Relaxed structures: Fm-3m SrF2(111) on Fm-3m ZrO2(110)

5 cells of SrF2(111) on 4 of ZrO2(110), with [1-21] along [1-10]; the film is strained by +1.6% and −0.4% in the plane and −0.4% along its normal. The learned potential PET-MAD placed the film on the substrate, for up to three pairs of terminations. DFT then relaxed up to 6 Å on each side of the interface, with the rest of the substrate held and the rest of the film rigid, and the same atoms of each slab alone.

The interface (60 F, 88 O, 30 Sr and 44 Zr atoms), relaxed in r2SCAN+rVV10:
222
Lattice="-7.1852 0 0 -3.5926 -10.1614 0 0 0 51.2" pbc="T T F"
O -8.981 -8.934 6.538
O -5.389 -8.934 6.538
O -8.982 -6.299 6.537
O -5.39 -6.299 6.537
O -5.389 -3.853 6.538
O -1.796 -3.853 6.538
O -5.389 -1.218 6.537
O -1.797 -1.218 6.537
Zr -7.184 -5.082 6.801
Zr -3.592 -5.082 6.801
Zr -7.184 -0.002 6.801
Zr -3.592 -0.002 6.801
Zr -8.98 -7.622 8.192
Zr -5.387 -7.622 8.192
Zr -5.387 -2.542 8.192
Zr -1.795 -2.542 8.192
O -7.185 -8.889 8.374
O -3.592 -8.889 8.374
O -7.184 -6.365 8.373
O -3.591 -6.365 8.373
O -7.185 -3.808 8.374
O -3.592 -3.808 8.374
O -7.184 -1.285 8.373
O -3.591 -1.285 8.373
O -8.981 -8.89 10.168
O -5.388 -8.89 10.168
O -8.981 -6.342 10.168
O -5.389 -6.342 10.168
Zr -7.185 -5.081 10.241
Zr -3.593 -5.081 10.241
O -5.388 -3.81 10.168
O -1.796 -3.81 10.168
O -5.389 -1.262 10.168
O -1.796 -1.262 10.168
Zr -3.593 0 10.241
Zr 0 0 10.241
O -7.185 -8.891 11.957
O -3.593 -8.891 11.957
Zr -8.982 -7.621 11.957
Zr -5.389 -7.621 11.957
O -7.185 -6.351 11.957
O -3.593 -6.351 11.957
O -7.185 -3.811 11.957
O -3.593 -3.811 11.957
Zr -5.389 -2.54 11.957
Zr -1.796 -2.54 11.957
O -7.185 -1.27 11.957
O -3.593 -1.27 11.957
O -8.982 -8.891 13.753
O -5.389 -8.891 13.753
O -8.982 -6.351 13.753
O -5.389 -6.351 13.753
Zr -7.185 -5.081 13.753
Zr -3.593 -5.081 13.753
O -5.389 -3.811 13.753
O -1.796 -3.811 13.753
O -5.389 -1.27 13.753
O -1.796 -1.27 13.753
Zr -3.593 0 13.753
Zr 0 0 13.753
O -7.185 -8.891 15.549
O -3.593 -8.891 15.549
Zr -8.982 -7.621 15.549
Zr -5.389 -7.621 15.549
O -7.185 -6.351 15.549
O -3.593 -6.351 15.549
O -7.185 -3.811 15.549
O -3.593 -3.811 15.549
Zr -5.389 -2.54 15.549
Zr -1.796 -2.54 15.549
O -7.185 -1.27 15.549
O -3.593 -1.27 15.549
O -8.982 -8.891 17.346
O -5.389 -8.891 17.346
O -8.982 -6.351 17.346
O -5.389 -6.351 17.346
Zr -7.185 -5.081 17.346
Zr -3.593 -5.081 17.346
O -5.389 -3.811 17.346
O -1.796 -3.811 17.346
O -5.389 -1.27 17.346
O -1.796 -1.27 17.346
Zr -3.593 0 17.346
Zr 0 0 17.346
O -7.185 -8.891 19.142
O -3.593 -8.891 19.142
Zr -8.982 -7.621 19.142
Zr -5.389 -7.621 19.142
O -7.185 -6.351 19.142
O -3.593 -6.351 19.142
O -7.185 -3.811 19.142
O -3.593 -3.811 19.142
Zr -5.389 -2.54 19.142
Zr -1.796 -2.54 19.142
O -7.185 -1.27 19.142
O -3.593 -1.27 19.142
Zr -7.188 -10.134 20.898
Zr -3.592 -10.103 20.874
O -8.972 -6.105 20.883
Zr -7.19 -5.067 20.865
Zr -3.596 -5.059 20.878
O -5.33 -3.593 20.926
O -1.773 -1.034 20.883
O -8.977 -8.655 20.986
O -5.397 -8.669 20.987
O -5.403 -6.139 20.953
O -1.852 -3.591 20.978
O -5.417 -1.052 20.971
O -7.125 -3.956 22.643
O -3.57 -6.517 22.743
O -3.545 -1.438 22.663
O -3.582 -9.066 22.761
O -7.203 -9.027 22.786
O -7.218 -6.545 22.819
O -3.655 -3.958 22.795
O -7.242 -1.448 22.804
Zr -5.352 -7.695 22.932
Zr -5.398 -2.612 22.864
Zr -1.805 -2.627 22.862
Zr -9.028 -7.729 23.032
Zr -7.206 -5.149 24.323
Zr -3.608 -0.11 24.343
Zr -3.625 -5.132 24.396
Zr -7.228 -0.173 24.385
O -1.667 -3.849 24.471
O -5.305 -1.258 24.479
O -5.306 -8.93 24.611
O -5.316 -6.334 24.624
O -5.54 -3.832 24.612
O -9.067 -8.975 24.689
O -9.073 -6.301 24.699
O -1.903 -1.27 24.66
F -3.465 -4.058 26.326
F -7.03 -1.152 26.392
F -7.051 -9.862 26.457
F -7.05 -5.447 26.462
F -3.337 -7.625 26.896
Sr -5.667 -7.647 26.998
Sr -5.729 -3.473 27.17
Sr -2.122 -1.646 27.221
Sr -9.283 -9.552 27.396
Sr -2.088 -5.717 27.424
F -4.5 -1.585 28.05
F -4.647 -9.722 28.078
F -7.945 -7.645 28.106
F -4.654 -5.554 28.089
F -8.107 -3.551 28.063
F -5.718 -7.641 29.741
F -5.758 -3.534 29.721
F -2.158 -1.574 29.732
F -9.321 -9.665 29.791
F -2.135 -5.613 29.81
Sr -4.558 -9.655 30.548
Sr -4.564 -5.615 30.544
Sr -8.078 -7.64 30.602
Sr -8.114 -3.558 30.588
Sr -4.527 -1.558 30.58
F -6.919 -9.67 31.39
F -3.326 -7.637 31.39
F -6.919 -5.605 31.39
F -3.326 -3.573 31.39
F -6.919 -1.54 31.39
F -4.544 -9.668 33.064
F -8.136 -7.636 33.064
F -4.544 -5.604 33.064
F -8.136 -3.572 33.064
F -4.544 -1.539 33.064
Sr -6.929 -9.669 33.887
Sr -3.336 -7.637 33.887
Sr -6.929 -5.604 33.887
Sr -3.336 -3.572 33.887
Sr -6.929 -1.54 33.887
F -9.314 -9.67 34.709
F -5.721 -7.637 34.709
F -2.129 -5.605 34.709
F -5.721 -3.573 34.709
F -2.129 -1.54 34.709
F -6.939 -9.668 36.383
F -3.346 -7.636 36.383
F -6.939 -5.604 36.383
F -3.346 -3.572 36.383
F -6.939 -1.539 36.383
Sr -9.324 -9.669 37.206
Sr -5.731 -7.637 37.206
Sr -2.139 -5.604 37.206
Sr -5.731 -3.572 37.206
Sr -2.139 -1.54 37.206
F -4.524 -9.67 38.029
F -8.117 -7.637 38.029
F -4.524 -5.605 38.029
F -8.117 -3.573 38.029
F -4.524 -1.54 38.029
F -9.334 -9.668 39.702
F -5.741 -7.636 39.702
F -2.149 -5.604 39.702
F -5.741 -3.572 39.702
F -2.149 -1.539 39.702
Sr -4.538 -9.668 40.527
Sr -8.131 -7.636 40.527
Sr -4.538 -5.604 40.527
Sr -8.131 -3.572 40.527
Sr -4.538 -1.539 40.527
F -6.922 -9.668 41.357
F -3.329 -7.636 41.357
F -6.922 -5.604 41.357
F -3.329 -3.571 41.357
F -6.922 -1.539 41.357
F -4.547 -9.668 42.998
F -8.14 -7.636 42.998
F -4.547 -5.603 42.998
F -8.14 -3.571 42.998
F -4.547 -1.539 42.998
Sr -6.935 -9.668 43.826
Sr -3.342 -7.636 43.826
Sr -6.935 -5.603 43.826
Sr -3.343 -3.571 43.826
Sr -6.935 -1.539 43.826
F -9.327 -9.666 44.628
F -5.734 -7.633 44.628
F -2.142 -5.601 44.628
F -5.735 -3.569 44.628
F -2.142 -1.537 44.628

The strained slab of Fm-3m SrF2(111) alone (60 F and 30 Sr atoms), relaxed in r2SCAN+rVV10:
90
Lattice="-7.1852 0 0 -3.5926 -10.1614 0 0 0 32" pbc="T T F"
F -6.928 -9.658 6.913
F -3.335 -7.626 6.913
F -6.928 -5.593 6.913
F -3.335 -3.561 6.913
F -6.928 -1.529 6.913
Sr -9.322 -9.657 7.719
Sr -5.73 -7.625 7.719
Sr -2.137 -5.593 7.719
Sr -5.73 -3.56 7.719
Sr -2.137 -1.528 7.719
F -4.525 -9.657 8.55
F -8.117 -7.625 8.55
F -4.525 -5.592 8.55
F -8.117 -3.56 8.55
F -4.525 -1.528 8.55
F -9.337 -9.655 10.188
F -5.744 -7.623 10.188
F -2.151 -5.591 10.188
F -5.744 -3.558 10.188
F -2.151 -1.526 10.188
Sr -4.539 -9.655 11.023
Sr -8.131 -7.622 11.023
Sr -4.539 -5.59 11.023
Sr -8.132 -3.558 11.023
Sr -4.539 -1.525 11.023
F -6.926 -9.655 11.849
F -3.333 -7.622 11.849
F -6.926 -5.59 11.849
F -3.333 -3.558 11.849
F -6.926 -1.525 11.849
F -4.551 -9.653 13.522
F -8.143 -7.621 13.522
F -4.551 -5.589 13.522
F -8.143 -3.557 13.522
F -4.551 -1.524 13.522
Sr -6.936 -9.654 14.345
Sr -3.343 -7.622 14.345
Sr -6.936 -5.589 14.345
Sr -3.343 -3.557 14.345
Sr -6.936 -1.525 14.345
F -9.321 -9.655 15.168
F -5.728 -7.622 15.168
F -2.136 -5.59 15.168
F -5.728 -3.558 15.168
F -2.136 -1.525 15.168
F -6.946 -9.653 16.842
F -3.353 -7.621 16.842
F -6.946 -5.589 16.842
F -3.353 -3.557 16.842
F -6.946 -1.524 16.842
Sr -9.331 -9.654 17.665
Sr -5.738 -7.622 17.665
Sr -2.146 -5.589 17.665
Sr -5.738 -3.557 17.665
Sr -2.146 -1.525 17.665
F -4.531 -9.655 18.487
F -8.123 -7.622 18.487
F -4.531 -5.59 18.487
F -8.123 -3.558 18.487
F -4.531 -1.525 18.487
F -9.341 -9.653 20.161
F -5.748 -7.621 20.161
F -2.156 -5.589 20.161
F -5.748 -3.557 20.161
F -2.156 -1.524 20.161
Sr -4.545 -9.653 20.986
Sr -8.138 -7.621 20.986
Sr -4.545 -5.589 20.986
Sr -8.138 -3.557 20.986
Sr -4.545 -1.524 20.986
F -6.929 -9.653 21.815
F -3.336 -7.621 21.815
F -6.929 -5.588 21.815
F -3.336 -3.556 21.815
F -6.929 -1.524 21.815
F -4.554 -9.653 23.457
F -8.147 -7.621 23.457
F -4.554 -5.588 23.457
F -8.147 -3.556 23.457
F -4.554 -1.524 23.457
Sr -6.942 -9.653 24.285
Sr -3.35 -7.62 24.285
Sr -6.942 -5.588 24.285
Sr -3.35 -3.556 24.285
Sr -6.942 -1.524 24.285
F -9.334 -9.651 25.087
F -5.742 -7.618 25.087
F -2.149 -5.586 25.087
F -5.742 -3.554 25.087
F -2.149 -1.522 25.087
